Relaxed structures from a DFT study of a C vacancy near the interface of SiO2 on 4H-SiC(11-20)

They can include metastable forms and reference structures, such as a clean host or a free molecule. Learned potentials proposed many of the starting structures, and made any amorphous part.

A periodic cell (C79H4O57Si106, charge -3, net moment 1 μB), relaxed in r2SCAN:
246
Lattice="10.6618 0 0 0 10.0772 0 0.455 0.5969 26.1351" pbc="T T T"
C 8.104 2.114 0.52
Si 2.802 0.153 0.64
C 2.827 2.079 0.591
C 6.401 9.532 0.601
Si 8.112 0.206 0.72
Si 4.571 5.189 0.734
C 4.54 7.069 0.655
C 10.045 7.223 0.743
Si 6.322 7.643 0.683
C 1.081 9.514 0.747
Si 1.027 2.635 0.788
Si 6.326 2.719 0.785
C 0.932 4.53 0.782
C 6.336 4.593 0.825
Si 9.92 5.353 0.8
Si 1.173 7.669 0.902
Si 5.442 0.114 2.16
Si 0.134 0.17 2.229
Si 3.701 2.664 2.203
Si 9.026 2.729 2.151
C 3.683 4.55 2.245
C 7.267 7.108 2.217
Si 9.038 7.773 2.247
C 3.664 9.615 2.197
C 9.011 9.66 2.228
C 5.464 2.027 2.264
C 0.124 2.053 2.266
C 9.029 4.618 2.273
Si 1.911 5.167 2.302
Si 7.249 5.228 2.321
Si 3.74 7.726 2.264
C 1.982 7.035 2.377
C 2.797 2.058 3.749
C 8.138 2.09 3.722
C 6.356 9.629 3.738
Si 2.796 0.164 3.75
Si 8.122 0.196 3.779
Si 1.017 2.68 3.807
Si 6.351 2.68 3.793
C 1.018 4.563 3.824
C 6.35 4.573 3.817
Si 4.576 5.204 3.798
Si 9.91 5.215 3.819
C 4.603 7.096 3.787
C 9.908 7.115 3.785
Si 1.033 7.722 3.845
Si 6.365 7.747 3.757
C 1.02 9.607 3.768
Si 0.134 0.159 5.325
Si 5.468 0.171 5.3
C 0.131 2.057 5.329
C 5.465 2.064 5.321
Si 3.686 2.684 5.31
Si 9.02 2.694 5.304
C 3.689 4.572 5.325
C 9.02 4.582 5.337
Si 7.241 5.215 5.347
C 7.244 7.11 5.308
Si 3.692 7.726 5.325
Si 9.02 7.737 5.33
C 3.686 9.616 5.298
C 9.013 9.625 5.305
Si 1.916 5.21 5.356
C 1.915 7.103 5.363
C 2.796 2.06 6.84
C 8.126 2.067 6.84
C 6.345 9.614 6.841
Si 2.797 0.163 6.858
Si 8.122 0.17 6.851
Si 1.02 2.694 6.876
Si 6.35 2.687 6.868
C 1.03 4.581 6.877
C 6.356 4.576 6.872
Si 4.578 5.21 6.872
Si 9.918 5.215 6.877
C 4.575 7.103 6.851
C 9.909 7.109 6.859
Si 1.026 7.729 6.917
Si 6.35 7.727 6.858
C 1.018 9.619 6.861
C 5.461 2.056 8.398
C 10.787 2.078 8.402
Si 3.681 2.685 8.39
Si 9.021 2.696 8.393
C 3.693 4.568 8.396
C 9.03 4.581 8.399
Si 1.916 5.229 8.432
Si 7.256 5.212 8.407
C 1.903 7.11 8.444
C 7.247 7.103 8.383
Si 3.676 7.712 8.415
Si 9.031 7.729 8.408
C 3.678 9.607 8.39
C 9.01 9.621 8.383
Si 5.45 10.233 8.393
Si 10.789 10.259 8.406
C 2.793 2.054 9.908
C 8.126 2.06 9.926
Si 6.35 2.675 9.948
C 6.376 4.563 9.936
Si 4.597 5.194 9.94
Si 9.944 5.228 9.934
C 4.586 7.073 9.911
C 9.916 7.109 9.925
Si 6.339 7.714 9.926
C 6.342 9.604 9.924
C 0.993 9.675 9.929
Si 2.776 10.233 9.935
Si 8.119 10.239 9.927
Si 1.025 2.709 9.961
C 1.047 4.583 9.952
Si 1.078 7.763 10.149
Si 3.685 2.658 11.438
C 7.272 7.1 11.443
Si 3.478 7.594 11.425
C 5.461 2.031 11.485
C 10.772 2.102 11.516
Si 9.01 2.7 11.463
C 3.752 4.497 11.465
C 9.043 4.581 11.458
Si 7.268 5.206 11.466
Si 2.029 5.313 11.472
Si 9.049 7.728 11.457
C 3.656 9.581 11.459
C 9.005 9.623 11.458
Si 5.417 10.213 11.46
Si 10.784 10.281 11.478
Si 1.111 7.776 12.762
C 2.739 2.029 12.918
C 4.641 7.01 12.892
Si 6.358 7.723 12.94
C 8.09 2.043 13.001
Si 6.335 2.676 13.034
C 1.1 4.63 13.046
C 6.395 4.559 13.028
Si 4.611 5.148 12.993
Si 9.978 5.248 12.957
C 9.947 7.117 12.996
C 6.302 9.615 12.994
C 0.979 9.666 13.024
Si 2.752 10.221 12.977
Si 8.08 10.219 12.984
Si 1.03 2.744 13.057
Si 3.562 2.591 14.431
Si 8.982 2.738 14.437
Si 3.84 7.662 14.366
C 9.051 4.616 14.478
Si 7.298 5.301 14.493
C 2.059 7.21 14.489
C 7.264 7.159 14.501
Si 9.034 7.705 14.507
C 3.714 9.511 14.471
C 8.982 9.56 14.472
Si 10.694 10.222 14.509
C 5.352 2.031 14.565
C 10.719 2.042 14.6
C 3.724 4.492 14.588
Si 1.984 5.349 14.569
Si 5.436 10.21 14.568
H 8.481 9.928 15.373
H 2.879 2.079 15.636
O 4.747 7.261 15.734
O 0.975 5.069 15.835
O 3.043 9.47 15.798
O 6.185 9.465 15.845
O 5.478 2.692 15.884
O 6.441 5.005 15.866
Si 10.03 5.328 15.9
O 9.699 6.933 15.861
Si 6.281 7.814 15.945
Si 1.763 8.394 15.896
O 0.547 9.47 15.876
O 0.334 2.443 16.021
O 8.442 2.362 15.972
Si 4.988 4.285 15.961
Si 9.675 2.834 16.935
O 9.608 4.451 17.227
O 1.652 7.61 17.32
O 4.367 4.609 17.422
O 6.916 7.49 17.43
O 9.645 2.099 18.352
Si 1.73 7.789 18.903
Si 7.153 8.127 18.898
Si 4.563 4.273 18.968
O 8.602 8.873 18.98
O 3.31 8.025 19.21
O 5.857 9.077 19.159
O 4.02 2.803 19.291
O 0.636 8.914 19.347
O 6.128 4.317 19.36
O 3.682 10.424 19.623
O 1.403 6.469 19.806
Si 4.398 9.022 19.847
Si 9.306 2.118 19.918
O 3.753 5.304 19.894
Si 9.84 9.206 19.991
O 7.179 7.088 20.136
Si 3.303 1.747 20.246
O 7.756 2.445 20.205
O 1.714 2.01 20.253
O 9.696 0.662 20.456
O 10.163 3.207 20.749
Si 6.868 3.705 20.662
Si 2.466 5.71 20.773
Si 0.989 2.989 21.318
O 7.737 4.88 21.331
O 1.738 4.416 21.396
O 9.746 8.4 21.382
O 4.586 8.654 21.411
Si 7.165 6.365 21.582
O 3.728 1.778 21.801
O 5.78 3.286 21.758
O 3.011 6.622 22.001
O 5.647 6.366 22.157
Si 4.399 7.376 22.388
Si 5.006 2.217 22.673
O 8.101 7.026 22.717
O 1.02 2.31 22.794
Si 8.998 8.364 22.812
O 5.943 0.95 22.943
O 8.02 9.611 23.09
Si 7.224 0.687 23.907
O 8.109 2.052 23.904
O 4.389 7.892 23.907
O 4.533 2.887 24.045
O 10.127 8.274 23.968
O 10.057 3.787 24.055
Si 0.87 3.141 24.18
O 2.243 4.019 24.335
O 7.603 4.573 24.436
Si 8.656 3.317 24.765
Si 3.648 3.659 25.146
O 6.493 10.495 25.341
Si 3.956 8.345 25.397
Si 10.296 8.973 25.419
O 4.33 5.09 25.53
Si 7.763 5.799 25.527
O 7.435 7.415 25.467
O 0.962 9.946 25.509
O 3.868 9.984 25.481
O 9.14 10.111 25.518
O 0.771 2.454 25.64
H 6.02 2.895 25.743
O 9.376 5.65 25.692
O 2.463 7.737 25.704
H 1.917 5.527 26.051

A periodic cell (C79H4O57Si106, charge -3, net moment 1 μB), relaxed in r2SCAN:
246
Lattice="10.6618 0 0 0 10.0772 0 0.455 0.5969 26.1351" pbc="T T T"
C 8.125 2.092 0.522
Si 2.821 0.13 0.644
C 2.847 2.055 0.592
C 4.558 7.042 0.65
C 6.417 9.515 0.594
Si 8.131 0.182 0.722
Si 4.592 5.166 0.735
C 10.069 7.198 0.747
Si 6.336 7.631 0.695
Si 1.047 2.611 0.792
Si 6.346 2.696 0.789
C 0.954 4.506 0.785
C 6.357 4.569 0.828
Si 9.941 5.329 0.806
C 1.101 9.488 0.752
Si 1.196 7.644 0.913
Si 0.154 0.143 2.239
Si 5.464 0.072 2.162
Si 3.725 2.639 2.204
Si 9.046 2.704 2.154
C 3.705 4.525 2.245
C 7.296 7.083 2.219
C 3.678 9.597 2.2
C 9.031 9.637 2.234
C 0.145 2.026 2.27
C 5.485 1.998 2.265
C 9.051 4.593 2.278
Si 1.934 5.145 2.305
Si 7.271 5.206 2.322
Si 3.78 7.709 2.263
Si 9.063 7.747 2.253
C 2.011 7.013 2.386
C 2.817 2.035 3.749
C 8.159 2.067 3.726
Si 6.388 7.73 3.75
C 6.383 9.611 3.749
Si 2.818 0.142 3.755
Si 8.146 0.172 3.789
Si 1.036 2.654 3.811
Si 6.371 2.656 3.792
C 1.038 4.537 3.824
C 6.371 4.551 3.818
Si 4.597 5.181 3.797
Si 9.932 5.191 3.823
C 4.63 7.071 3.789
C 9.937 7.091 3.795
C 1.044 9.581 3.78
Si 1.063 7.694 3.857
Si 0.16 0.127 5.344
Si 5.494 0.151 5.304
C 0.149 2.025 5.332
C 5.482 2.045 5.322
Si 3.703 2.662 5.308
Si 9.04 2.67 5.308
C 3.707 4.549 5.323
C 9.039 4.559 5.34
Si 7.263 5.197 5.346
C 7.278 7.091 5.308
Si 3.722 7.702 5.323
Si 9.054 7.71 5.347
C 3.712 9.594 5.301
C 9.04 9.598 5.318
Si 1.934 5.182 5.357
C 1.945 7.075 5.38
C 2.812 2.039 6.837
C 8.142 2.042 6.843
C 4.62 7.089 6.84
C 6.374 9.599 6.85
Si 1.031 2.654 6.879
Si 6.368 2.673 6.864
C 1.039 4.542 6.87
C 6.372 4.563 6.869
Si 4.595 5.197 6.863
Si 9.935 5.19 6.881
C 9.95 7.082 6.88
Si 6.395 7.712 6.857
C 1.049 9.58 6.882
Si 2.819 10.218 6.859
Si 8.155 10.22 6.866
Si 1.072 7.689 6.961
C 10.793 2.006 8.398
C 5.472 2.053 8.395
Si 3.694 2.679 8.379
Si 9.035 2.668 8.392
C 3.706 4.557 8.386
C 9.03 4.555 8.394
Si 1.923 5.197 8.414
Si 7.269 5.207 8.401
C 7.309 7.097 8.386
Si 3.702 7.698 8.383
C 3.699 9.599 8.391
C 9.042 9.591 8.408
Si 5.47 10.231 8.39
C 1.963 7.058 8.479
Si 9.108 7.7 8.456
Si 0.172 10.179 8.455
C 2.794 2.063 9.892
C 8.125 2.064 9.928
Si 1.005 2.653 9.932
Si 6.354 2.697 9.934
C 0.994 4.485 9.883
C 6.367 4.58 9.93
Si 4.591 5.223 9.916
Si 9.926 5.211 9.93
C 4.665 7.103 9.858
Si 6.395 7.732 9.901
C 6.362 9.627 9.928
Si 2.786 10.248 9.929
Si 8.139 10.243 9.93
C 9.979 7.073 10.001
C 1.049 9.606 10.01
Si 1.357 7.553 10.488
Si 3.635 7.795 11.276
Si 3.655 2.711 11.412
C 3.672 4.582 11.431
Si 1.859 5.253 11.36
C 7.264 7.123 11.448
C 5.449 2.103 11.477
C 10.751 2.101 11.513
Si 8.995 2.71 11.466
C 9.015 4.586 11.466
Si 7.248 5.23 11.458
Si 9.048 7.732 11.463
C 9.004 9.632 11.474
C 3.71 9.687 11.459
Si 5.448 10.292 11.453
Si 10.785 10.281 11.483
C 4.571 7.074 12.826
C 2.71 2.079 12.898
Si 0.95 7.848 12.874
Si 6.325 7.768 12.916
C 8.063 2.074 13.008
Si 6.311 2.727 13.028
Si 0.99 2.77 13.042
C 6.34 4.611 13.018
C 1.041 4.659 13.018
Si 4.548 5.203 12.957
Si 9.918 5.276 12.967
C 6.293 9.66 12.992
Si 8.071 10.249 12.991
Si 2.735 10.275 12.965
C 9.857 7.146 13.06
C 0.952 9.721 13.069
Si 3.791 7.718 14.315
Si 3.53 2.639 14.41
Si 8.943 2.776 14.449
C 2.01 7.259 14.431
C 3.687 9.56 14.447
C 8.989 4.653 14.488
Si 7.236 5.346 14.489
Si 1.933 5.384 14.53
C 7.184 7.204 14.501
Si 8.95 7.748 14.544
C 8.948 9.605 14.5
Si 10.661 10.277 14.544
C 5.318 2.077 14.551
C 10.688 2.094 14.607
C 3.677 4.545 14.568
Si 5.41 10.255 14.556
H 8.437 9.992 15.387
H 2.845 2.128 15.616
O 4.67 7.296 15.692
O 0.916 5.139 15.794
O 3.007 9.514 15.766
O 6.124 9.502 15.848
O 5.434 2.738 15.869
O 6.383 5.054 15.866
Si 9.97 5.374 15.903
O 9.612 6.974 15.897
Si 6.203 7.851 15.941
Si 1.734 8.437 15.883
O 0.515 9.508 15.907
O 8.423 2.395 15.991
O 0.317 2.508 16.02
Si 4.935 4.328 15.955
Si 9.659 2.877 16.945
O 9.584 4.494 17.236
O 1.667 7.617 17.286
O 4.317 4.625 17.423
O 6.834 7.52 17.424
O 9.654 2.136 18.356
Si 1.73 7.776 18.877
Si 7.114 8.148 18.892
Si 4.545 4.25 18.96
O 8.581 8.862 18.962
O 3.314 7.996 19.191
O 5.834 9.118 19.168
O 4.055 2.752 19.254
O 6.111 4.321 19.341
O 0.621 8.891 19.312
O 3.595 10.394 19.627
O 1.398 6.454 19.773
Si 4.37 9.022 19.846
Si 9.297 2.116 19.919
O 3.716 5.237 19.915
Si 9.829 9.19 19.969
O 7.139 7.101 20.122
Si 3.297 1.745 20.234
O 1.719 2.069 20.243
O 7.744 2.446 20.185
O 9.688 0.649 20.422
Si 6.859 3.71 20.642
O 10.139 3.188 20.781
Si 2.438 5.703 20.775
Si 0.975 3 21.335
O 7.729 4.891 21.299
O 1.676 4.448 21.433
O 9.749 8.392 21.367
O 4.568 8.654 21.407
Si 7.15 6.372 21.567
O 5.78 3.293 21.748
O 3.744 1.771 21.782
O 2.995 6.63 21.984
O 5.633 6.361 22.143
Si 4.387 7.373 22.382
Si 5.02 2.211 22.661
O 8.093 7.03 22.696
O 1.037 2.294 22.796
Si 9.008 8.357 22.804
O 5.967 0.95 22.924
O 8.042 9.611 23.079
Si 7.242 0.684 23.898
O 8.134 2.044 23.899
O 4.387 7.879 23.902
O 4.546 2.865 24.039
O 10.136 8.257 23.961
O 10.08 3.774 24.059
Si 0.89 3.123 24.186
O 2.263 3.999 24.338
O 7.625 4.561 24.435
Si 8.677 3.305 24.769
Si 3.669 3.635 25.149
O 6.517 10.489 25.332
Si 3.971 8.322 25.401
Si 10.315 8.948 25.42
O 4.353 5.064 25.53
Si 7.781 5.783 25.533
O 7.455 7.396 25.473
O 0.98 9.923 25.516
O 3.888 9.962 25.485
O 9.162 10.088 25.522
O 0.79 2.432 25.643
H 6.041 2.878 25.743
O 9.395 5.628 25.698
O 2.48 7.714 25.71
H 1.937 5.502 26.054

A periodic cell (C79H4O57Si106, charge -2), relaxed in r2SCAN:
246
Lattice="10.6618 0 0 0 10.0772 0 0.455 0.5969 26.1351" pbc="T T T"
C 8.114 2.092 0.524
Si 2.814 0.13 0.63
C 2.833 2.055 0.586
C 6.429 9.498 0.617
Si 8.132 0.186 0.723
Si 4.581 5.165 0.727
C 4.562 7.055 0.654
C 10.059 7.197 0.741
Si 6.356 7.602 0.669
Si 1.029 2.61 0.78
Si 6.339 2.702 0.777
C 0.943 4.507 0.781
C 6.348 4.574 0.818
Si 9.931 5.327 0.796
C 1.095 9.488 0.761
Si 1.183 7.644 0.903
Si 0.139 0.144 2.243
Si 5.46 0.126 2.175
Si 3.707 2.645 2.196
Si 9.032 2.705 2.152
C 3.696 4.529 2.238
C 7.283 7.085 2.221
C 3.686 9.593 2.196
C 9.026 9.634 2.233
C 0.13 2.029 2.264
C 5.473 2.015 2.258
C 9.038 4.597 2.272
Si 1.922 5.138 2.3
Si 7.26 5.201 2.319
Si 3.731 7.689 2.26
Si 9.061 7.746 2.25
C 1.994 7.009 2.38
C 2.805 2.035 3.738
C 8.145 2.063 3.723
C 6.371 9.593 3.727
Si 2.814 0.142 3.764
Si 8.144 0.169 3.778
Si 1.022 2.654 3.809
Si 6.363 2.659 3.795
C 1.029 4.536 3.819
C 6.361 4.55 3.813
Si 4.589 5.177 3.793
Si 9.924 5.188 3.822
C 4.627 7.077 3.772
C 9.932 7.09 3.792
Si 6.396 7.708 3.78
C 1.041 9.582 3.775
Si 1.054 7.692 3.856
Si 0.152 0.133 5.344
Si 5.478 0.143 5.303
C 0.139 2.026 5.326
C 5.474 2.038 5.314
Si 3.693 2.661 5.305
Si 9.031 2.667 5.309
C 3.699 4.55 5.314
C 9.031 4.556 5.334
Si 7.257 5.187 5.349
C 7.278 7.083 5.311
Si 3.715 7.699 5.325
C 3.703 9.59 5.295
C 9.03 9.597 5.311
Si 1.923 5.179 5.357
C 1.938 7.074 5.372
Si 9.052 7.707 5.35
C 2.804 2.038 6.828
C 8.134 2.04 6.838
C 4.615 7.085 6.833
C 6.369 9.597 6.837
Si 1.022 2.653 6.88
Si 6.36 2.669 6.866
C 1.031 4.539 6.864
C 6.363 4.559 6.864
Si 4.587 5.193 6.864
Si 9.928 5.187 6.882
C 9.945 7.08 6.876
Si 6.388 7.708 6.862
C 1.04 9.577 6.874
Si 2.808 10.218 6.859
Si 8.151 10.22 6.87
Si 1.067 7.685 6.963
C 10.785 2.003 8.392
C 5.464 2.051 8.389
Si 3.685 2.678 8.379
Si 9.028 2.667 8.393
C 3.698 4.555 8.381
C 9.022 4.553 8.389
Si 1.915 5.195 8.414
Si 7.261 5.203 8.402
C 7.302 7.095 8.381
Si 3.692 7.695 8.383
C 3.692 9.596 8.382
C 9.035 9.588 8.402
Si 5.462 10.232 8.388
C 1.958 7.053 8.467
Si 9.102 7.697 8.458
Si 0.164 10.176 8.457
C 2.786 2.061 9.886
C 8.117 2.062 9.924
Si 0.997 2.65 9.932
Si 6.347 2.696 9.935
C 0.985 4.482 9.877
C 6.359 4.578 9.925
Si 4.583 5.221 9.916
Si 9.918 5.209 9.931
C 4.658 7.101 9.852
Si 6.388 7.73 9.902
C 6.354 9.624 9.919
Si 2.777 10.246 9.929
Si 8.131 10.242 9.93
C 9.972 7.071 9.998
C 1.042 9.604 10.005
Si 1.353 7.546 10.504
Si 3.63 7.795 11.276
Si 3.648 2.71 11.411
C 3.663 4.582 11.426
Si 1.849 5.248 11.357
C 7.256 7.121 11.444
C 5.441 2.102 11.472
C 10.744 2.099 11.508
Si 8.988 2.708 11.466
C 9.007 4.585 11.462
Si 7.24 5.228 11.458
Si 9.041 7.731 11.463
C 8.997 9.63 11.469
C 3.703 9.686 11.454
Si 5.441 10.291 11.452
Si 10.777 10.279 11.482
C 4.563 7.073 12.822
C 2.703 2.078 12.893
Si 0.941 7.848 12.88
Si 6.317 7.767 12.916
C 8.056 2.073 13.004
Si 6.303 2.726 13.027
Si 0.983 2.768 13.04
C 6.332 4.609 13.014
C 1.034 4.659 13.012
Si 4.539 5.201 12.957
Si 9.91 5.274 12.967
C 6.285 9.659 12.987
Si 8.064 10.249 12.989
Si 2.728 10.274 12.965
C 9.849 7.145 13.057
C 0.944 9.721 13.065
Si 3.783 7.717 14.315
Si 3.523 2.637 14.409
Si 8.937 2.774 14.447
C 2.002 7.258 14.43
C 3.681 9.559 14.445
C 5.311 2.076 14.549
C 8.981 4.652 14.485
Si 7.23 5.344 14.488
Si 1.926 5.383 14.529
C 7.177 7.202 14.498
Si 8.942 7.747 14.544
C 8.941 9.604 14.496
Si 10.653 10.277 14.543
C 10.682 2.094 14.601
C 3.67 4.544 14.566
Si 5.403 10.254 14.556
H 8.429 9.992 15.383
H 2.835 2.124 15.611
O 4.663 7.293 15.688
O 0.908 5.138 15.79
O 3 9.514 15.763
O 6.119 9.498 15.844
O 5.426 2.737 15.866
O 6.376 5.052 15.863
Si 9.962 5.373 15.903
O 9.605 6.973 15.895
Si 6.196 7.847 15.941
Si 1.727 8.437 15.885
O 0.508 9.507 15.904
O 8.419 2.391 15.987
O 0.314 2.509 16.011
Si 4.928 4.327 15.955
Si 9.658 2.874 16.941
O 9.576 4.49 17.233
O 1.66 7.618 17.288
O 4.313 4.625 17.423
O 6.828 7.513 17.422
O 9.664 2.13 18.349
Si 1.722 7.769 18.88
Si 7.11 8.139 18.89
Si 4.537 4.246 18.959
O 8.574 8.858 18.96
O 4.049 2.747 19.25
O 3.306 7.986 19.198
O 5.828 9.107 19.17
O 0.613 8.882 19.323
O 6.101 4.316 19.351
O 3.591 10.387 19.629
O 1.391 6.446 19.776
Si 4.364 9.013 19.844
Si 9.297 2.111 19.908
O 3.71 5.228 19.921
Si 9.819 9.188 19.966
O 7.14 7.096 20.127
Si 3.289 1.74 20.226
O 1.712 2.063 20.236
O 7.743 2.438 20.169
O 9.685 0.647 20.422
Si 6.858 3.695 20.639
O 10.131 3.184 20.779
Si 2.431 5.696 20.776
Si 0.968 2.995 21.325
O 7.724 4.876 21.304
O 1.671 4.441 21.44
O 9.721 8.4 21.372
O 4.564 8.648 21.409
Si 7.148 6.358 21.564
O 3.73 1.772 21.78
O 5.803 3.254 21.76
O 2.991 6.62 21.991
O 5.632 6.352 22.15
Si 4.384 7.363 22.374
Si 5.003 2.199 22.662
O 8.091 7.007 22.707
O 1.03 2.286 22.79
Si 8.988 8.346 22.805
O 5.911 0.918 22.979
O 7.998 9.578 23.12
Si 7.198 0.653 23.925
O 8.087 2.014 23.929
O 4.391 7.873 23.902
O 4.53 2.875 24.035
O 10.128 8.262 23.959
O 10.054 3.749 24.052
Si 0.873 3.113 24.174
O 2.237 4.004 24.343
O 7.609 4.545 24.434
Si 8.657 3.284 24.761
Si 3.647 3.642 25.136
Si 3.968 8.325 25.387
Si 10.309 8.951 25.412
O 6.486 10.449 25.378
O 4.334 5.07 25.531
Si 7.78 5.771 25.517
O 7.461 7.394 25.464
O 0.974 9.929 25.529
O 3.878 9.965 25.481
O 9.157 10.09 25.526
O 0.775 2.427 25.637
H 6.029 2.868 25.739
O 9.391 5.626 25.685
O 2.48 7.718 25.71
H 1.923 5.502 26.047

A periodic cell (C79H4O57Si106, charge -2), relaxed in r2SCAN:
246
Lattice="10.6618 0 0 0 10.0772 0 0.455 0.5969 26.1351" pbc="T T T"
C 8.103 2.117 0.513
Si 2.806 0.157 0.617
C 2.822 2.081 0.577
C 4.554 7.08 0.648
C 6.419 9.522 0.612
Si 8.12 0.213 0.712
Si 4.572 5.19 0.717
C 10.051 7.224 0.729
Si 6.346 7.625 0.66
C 1.087 9.516 0.744
Si 1.018 2.635 0.764
Si 6.329 2.727 0.767
C 0.933 4.532 0.765
C 6.338 4.599 0.808
Si 9.921 5.353 0.781
Si 1.178 7.671 0.874
Si 9.021 2.731 2.139
Si 5.448 0.15 2.164
Si 0.128 0.173 2.22
C 5.462 2.039 2.248
C 0.119 2.057 2.249
Si 3.697 2.67 2.186
C 3.686 4.553 2.229
C 7.272 7.109 2.211
Si 3.721 7.713 2.247
Si 9.048 7.772 2.232
C 3.675 9.618 2.184
C 9.015 9.66 2.218
C 9.028 4.622 2.258
Si 1.912 5.163 2.282
Si 7.25 5.225 2.308
C 1.984 7.033 2.347
Si 2.801 0.166 3.749
C 2.794 2.059 3.729
C 8.133 2.088 3.709
C 1.027 9.61 3.747
C 6.357 9.615 3.715
Si 8.128 0.195 3.76
Si 1.013 2.682 3.792
Si 6.351 2.681 3.785
C 1.02 4.562 3.803
C 6.352 4.572 3.804
Si 4.58 5.199 3.784
Si 9.913 5.214 3.807
C 4.614 7.099 3.759
C 9.917 7.116 3.77
Si 1.039 7.72 3.809
Si 6.381 7.731 3.767
Si 0.133 0.17 5.307
Si 5.463 0.162 5.292
C 0.129 2.06 5.309
C 5.465 2.057 5.307
Si 3.685 2.682 5.298
Si 9.019 2.693 5.295
C 3.692 4.572 5.307
C 9.023 4.58 5.321
Si 1.918 5.207 5.336
Si 7.246 5.206 5.342
C 1.924 7.102 5.311
C 7.256 7.102 5.299
Si 3.704 7.721 5.31
Si 9.024 7.733 5.319
C 3.688 9.61 5.281
C 9.012 9.625 5.289
Si 2.796 0.159 6.845
Si 8.123 0.168 6.847
C 2.795 2.055 6.822
C 8.129 2.065 6.828
C 4.595 7.097 6.823
C 9.912 7.107 6.84
Si 1.028 7.728 6.848
C 1.014 9.619 6.832
C 6.35 9.608 6.824
Si 1.02 2.692 6.86
Si 6.351 2.681 6.863
C 1.03 4.576 6.853
C 6.362 4.57 6.862
Si 4.585 5.205 6.864
Si 9.92 5.211 6.866
Si 6.366 7.718 6.857
C 1.922 7.099 8.313
Si 10.777 0.194 8.384
C 5.462 2.048 8.386
C 10.788 2.084 8.383
Si 3.683 2.679 8.38
Si 9.021 2.697 8.389
C 3.696 4.557 8.378
C 9.039 4.585 8.392
Si 1.927 5.218 8.402
Si 7.258 5.204 8.41
C 7.256 7.096 8.391
Si 3.696 7.697 8.395
Si 9.048 7.725 8.411
C 3.676 9.598 8.372
C 9.006 9.615 8.372
Si 5.447 10.226 8.388
C 2.796 2.051 9.891
C 8.128 2.052 9.917
Si 6.347 2.661 9.948
C 1.066 4.582 9.94
C 6.377 4.55 9.929
Si 4.592 5.194 9.936
Si 9.965 5.221 9.933
C 4.526 7.051 9.908
C 9.995 7.113 9.931
Si 6.294 7.693 9.939
Si 1.17 7.798 9.916
C 6.328 9.586 9.915
C 0.984 9.689 9.893
Si 2.777 10.235 9.931
Si 8.109 10.228 9.924
Si 1.034 2.702 9.951
Si 3.696 2.626 11.436
C 7.285 7.089 11.437
Si 3.045 7.52 11.445
C 5.46 1.995 11.476
C 10.785 2.093 11.51
Si 9.017 2.69 11.459
C 3.78 4.452 11.46
C 9.058 4.579 11.45
Si 2.078 5.23 11.473
Si 7.271 5.195 11.462
Si 9.081 7.727 11.454
C 3.597 9.562 11.454
C 9.008 9.615 11.45
Si 5.377 10.168 11.455
Si 10.788 10.266 11.48
C 2.746 2.026 12.924
C 4.577 6.986 12.899
Si 6.312 7.698 12.924
C 8.093 2.031 12.991
Si 6.333 2.659 13.026
C 6.397 4.544 13.018
Si 4.608 5.144 12.998
Si 10.005 5.241 12.952
C 10.034 7.121 12.973
Si 1.221 7.809 13.024
C 6.288 9.594 12.982
Si 2.756 10.222 12.986
Si 8.071 10.204 12.979
Si 1.041 2.737 13.065
C 1.125 4.633 13.05
C 0.975 9.679 13.053
Si 3.569 2.58 14.441
Si 8.981 2.735 14.429
Si 3.857 7.648 14.404
C 9.06 4.615 14.462
Si 7.303 5.292 14.478
C 7.278 7.149 14.472
Si 9.052 7.696 14.486
C 3.715 9.502 14.492
C 8.985 9.552 14.466
Si 10.687 10.237 14.533
C 5.359 2.019 14.563
C 10.719 2.049 14.605
C 3.731 4.476 14.6
Si 2.002 5.334 14.614
C 2.079 7.205 14.638
Si 5.44 10.197 14.568
H 8.463 9.896 15.366
H 2.882 2.055 15.639
O 0.966 5.035 15.847
O 9.709 6.926 15.841
O 4.78 7.265 15.767
O 3.057 9.499 15.829
O 6.216 9.461 15.833
O 5.493 2.681 15.88
O 6.457 4.997 15.856
Si 10.025 5.317 15.899
Si 6.318 7.811 15.943
O 0.553 9.489 15.896
O 0.328 2.445 16.024
O 8.436 2.36 15.96
Si 5.006 4.274 15.963
Si 1.782 8.426 15.983
Si 9.663 2.83 16.933
O 9.584 4.447 17.223
O 4.386 4.607 17.421
O 6.969 7.495 17.423
O 1.634 7.655 17.402
O 9.643 2.088 18.346
Si 7.187 8.128 18.895
Si 4.564 4.284 18.971
Si 1.733 7.82 18.98
O 8.626 8.893 18.982
O 5.877 9.059 19.158
O 4.041 2.808 19.296
O 3.319 8.025 19.264
O 6.123 4.348 19.384
O 0.661 8.963 19.422
O 3.717 10.429 19.629
Si 9.306 2.132 19.912
O 3.732 5.308 19.884
O 1.39 6.498 19.872
Si 4.426 9.024 19.86
Si 9.843 9.236 20.015
O 7.226 7.092 20.14
Si 3.314 1.751 20.238
O 1.725 2.016 20.238
O 7.756 2.456 20.189
O 9.686 0.687 20.487
O 10.172 3.225 20.73
Si 6.873 3.71 20.664
Si 2.469 5.713 20.796
Si 0.995 2.991 21.3
O 7.756 4.87 21.34
O 1.749 4.414 21.416
O 9.721 8.417 21.396
O 4.622 8.664 21.427
Si 7.193 6.359 21.578
O 3.722 1.788 21.802
O 5.804 3.269 21.772
O 3.04 6.614 22.024
O 5.672 6.361 22.149
Si 4.43 7.374 22.383
Si 5.001 2.215 22.671
O 8.117 7.003 22.738
O 1.015 2.302 22.778
Si 8.988 8.358 22.822
O 5.908 0.932 22.979
O 7.987 9.581 23.131
Si 7.195 0.669 23.923
O 8.083 2.031 23.92
O 4.432 7.891 23.909
O 4.531 2.895 24.044
O 10.044 3.773 24.041
O 10.135 8.282 23.965
Si 0.862 3.134 24.157
O 2.229 4.021 24.329
O 7.597 4.564 24.428
Si 8.648 3.305 24.749
Si 3.638 3.667 25.128
Si 3.97 8.351 25.378
Si 10.302 8.981 25.408
O 6.476 10.476 25.376
O 4.321 5.097 25.523
Si 7.769 5.795 25.504
O 7.452 7.419 25.457
O 0.968 9.957 25.514
O 3.875 9.991 25.47
O 9.148 10.117 25.517
O 0.764 2.45 25.624
H 6.019 2.891 25.732
O 9.38 5.651 25.672
O 2.475 7.748 25.681
H 1.913 5.528 26.03
